Relaxed surfaces of BiAlTeO6 (P312)

Miller indices refer to the conventional cell with roughly a = 5.1 Å, c = 5.0 Å. A slab's termination, or an adsorbate's site, needn't be the most stable one. Unless it was free, the lattice is the bulk crystal's, which may come from another functional.

A (0001) slab (6 Al, 6 Bi, 36 O and 6 Te atoms), relaxed in r2SCAN:
54
Lattice="5.0777 0 0 0 8.7948 0 0 0 29.5195" pbc="T T F"
Bi 0.016 8.774 7.629
O 1.528 2.632 8.645
O 1.529 6.205 8.618
O 4.141 1.543 8.685
O 4.461 4.379 8.692
O 4.103 7.265 8.68
O 1.839 8.777 8.672
Al 0.02 2.974 9.698
Te 0.034 5.808 9.68
Te 2.483 1.516 9.786
Al 2.49 7.294 9.762
O 3.495 6.057 10.737
O 0.9 1.642 10.848
O 3.51 2.773 10.761
O 0.7 4.382 10.819
O 0.927 7.138 10.827
O 3.127 8.794 10.753
Bi 2.534 4.446 12.232
Bi 0.003 8.75 12.267
O 4.14 1.651 13.686
O 1.59 2.777 13.699
O 4.449 4.388 13.731
O 1.596 6.042 13.717
O 4.11 7.136 13.706
O 1.887 8.781 13.672
Te 2.542 1.465 14.736
Al 0.005 2.93 14.751
Te 5.074 5.862 14.784
Al 2.534 7.328 14.768
O 0.942 1.645 15.802
O 3.507 2.739 15.814
O 0.652 4.383 15.847
O 3.476 6.049 15.833
O 0.948 7.174 15.821
O 3.168 8.786 15.789
Bi 0.005 0.048 17.288
Bi 2.535 4.353 17.253
O 1.611 2.741 18.692
O 1.639 6.04 18.671
O 1.839 8.78 18.701
O 4.122 1.659 18.783
O 4.49 4.396 18.766
O 4.106 7.17 18.758
Te 0.056 5.914 19.734
Te 2.505 1.411 19.839
Al 0.049 2.897 19.757
Al 2.519 7.371 19.821
O 3.514 2.868 20.839
O 0.7 4.38 20.848
O 3.475 5.94 20.835
O 3.155 8.777 20.827
O 1.01 1.807 20.902
O 1.011 7.029 20.875
Bi 2.523 4.377 21.89

A (0001) slab (3 Al, 3 Bi, 18 O and 3 Te atoms), relaxed in r2SCAN with the first 9 atoms held:
27
Lattice="5.0777 0 0 -2.5389 4.3974 0 0 0 28.067" pbc="T T F"
O -0.94 1.649 12.25
O 1.581 2.759 12.25
O -0.641 4.387 12.25
Te 2.539 1.466 13.307
Al 0 2.932 13.307
O 0.94 1.649 14.365
O -1.581 2.759 14.365
O 0.641 4.387 14.365
Bi 0 0 15.817
O -0.899 1.629 7.536
O 1.578 2.804 7.536
O -0.679 4.362 7.536
Te 2.539 1.466 8.355
Al 0 2.932 8.407
O 3.195 0.002 9.605
O 0.943 1.629 9.605
O 3.478 2.766 9.605
Bi 0 0 10.671
O -0.899 1.683 17.348
O 1.531 2.777 17.348
O -0.632 4.335 17.348
Te 2.539 1.466 18.334
Al 0 2.932 18.437
O 0.716 1.596 19.602
O -1.514 2.98 19.602
O 0.799 4.219 19.602
Bi 0 0 20.68

A (10-10) slab (3 Al, 3 Bi, 18 O and 3 Te atoms), relaxed in r2SCAN with the first 9 atoms held:
27
Lattice="5.0198 0 0 0 5.0777 0 0 0 26.197" pbc="T T F"
Al 2.51 2.539 11.627
O 1.452 0.958 11.8
O 3.567 4.12 11.8
O 3.567 1.599 12.91
O 1.452 3.478 12.91
Te 2.51 0 13.093
O 1.452 0.641 14.57
Bi 0 2.539 14.559
O 3.567 4.436 14.57
O 3.42 1.476 7.333
O 1.6 3.601 7.333
Al 2.51 0 7.628
O 1.34 0.98 8.582
Te 2.51 2.539 8.635
O 3.68 4.098 8.582
O 3.532 1.857 10.141
O 1.488 3.221 10.141
Bi 0 0 10.224
Al 2.51 0 16.012
O 3.493 1.596 16.179
O 1.527 3.482 16.179
O 1.383 0.899 17.312
O 3.637 4.178 17.312
Te 2.51 2.539 17.577
Bi 0 0 18.736
O 3.639 1.788 18.856
O 1.381 3.29 18.856

A (11-22) slab (6 Al, 6 Bi, 36 O and 6 Te atoms), relaxed in r2SCAN:
54
Lattice="7.1401 0 0 0 8.7948 0 0 0 23.9869" pbc="T T F"
O 6.455 8.74 6.971
O 1.498 2.593 7.231
O 5.877 6.25 7.449
O 5.753 2.553 7.469
Te 0.134 1.481 7.696
O 1.576 6.177 7.67
Bi 3.582 0.012 7.769
Al 0.244 7.311 7.787
O 1.451 0.007 8.107
O 4.166 4.431 8.899
Bi 1.795 4.597 8.982
O 3.932 1.544 9.225
Al 5.341 2.939 9.245
Te 5.395 5.884 9.21
O 3.939 7.268 9.203
O 6.819 1.624 9.52
O 6.564 4.397 9.537
O 6.788 7.234 9.536
O 2.12 6.019 10.902
O 2.358 8.743 10.869
O 2.139 2.665 11.067
O 4.956 2.739 11.104
O 4.929 6.035 11.066
Al 3.556 7.307 11.109
Te 3.544 1.427 11.189
Bi 0.005 8.789 11.23
O 4.766 8.766 11.413
O 0.569 4.368 12.574
Bi 5.33 4.391 12.757
Te 1.791 5.825 12.798
O 0.405 1.637 12.921
Al 1.778 2.91 12.878
O 0.379 7.136 12.883
O 3.195 7.063 12.92
O 3.214 1.622 13.084
O 2.977 4.345 13.118
O 5.911 0 14.449
O 5.686 2.836 14.451
O 5.656 6.022 14.467
Al 7.133 7.337 14.742
Te 7.08 1.486 14.777
O 1.396 2.871 14.784
O 1.403 5.941 14.762
Bi 3.54 0.2 15.005
O 1.169 0.033 15.088
O 3.884 4.404 15.879
Al 5.09 2.913 16.199
Bi 1.753 4.409 16.218
O 3.759 1.78 16.317
Te 5.201 5.878 16.291
O 6.598 1.853 16.538
O 6.722 6.95 16.517
O 3.837 6.99 16.756
O 6.02 4.343 17.016

A (10-11) slab (4 Al, 4 Bi, 24 O and 4 Te atoms), relaxed in r2SCAN with the first 15 atoms held:
36
Lattice="5.0777 0 0 2.5389 6.6735 0 0 0 26.6124" pbc="T T F"
O 5.719 5.574 10.707
Al 5.078 3.82 11.105
O 4.138 2.179 11.373
Bi 0 0 11.656
O 3.497 4.502 11.931
Te 2.539 2.854 12.208
O 1.898 1.086 12.621
O 6.017 3.77 12.767
O 4.12 0.013 13.845
O 3.18 2.676 14.015
Al 2.539 0.922 14.413
O 4.138 5.955 14.681
Bi 5.078 3.776 14.964
O 0.958 1.604 15.239
Te 2.539 6.63 15.515
O 3.96 5.913 7.352
O 5.612 1.812 7.608
O 6.633 5.192 8.042
Al 5.075 0.178 8.069
Bi 2.229 2.768 8.284
O 3.378 0.777 8.679
Te 5.013 5.722 8.881
O 4.442 3.975 9.355
O 3.443 6.665 9.677
O 1.579 2.893 10.534
O 1.873 4.904 16.018
O 3.444 0.881 16.168
O 4.081 3.779 17.09
O 3.219 6.493 17.337
Al 2.551 4.736 17.791
O 1.634 3.043 18.028
Bi 2.608 0.864 18.2
O 6.049 5.346 18.613
Te 5.005 3.679 18.724
O 4.485 1.966 19.236
O 3.548 4.662 19.388
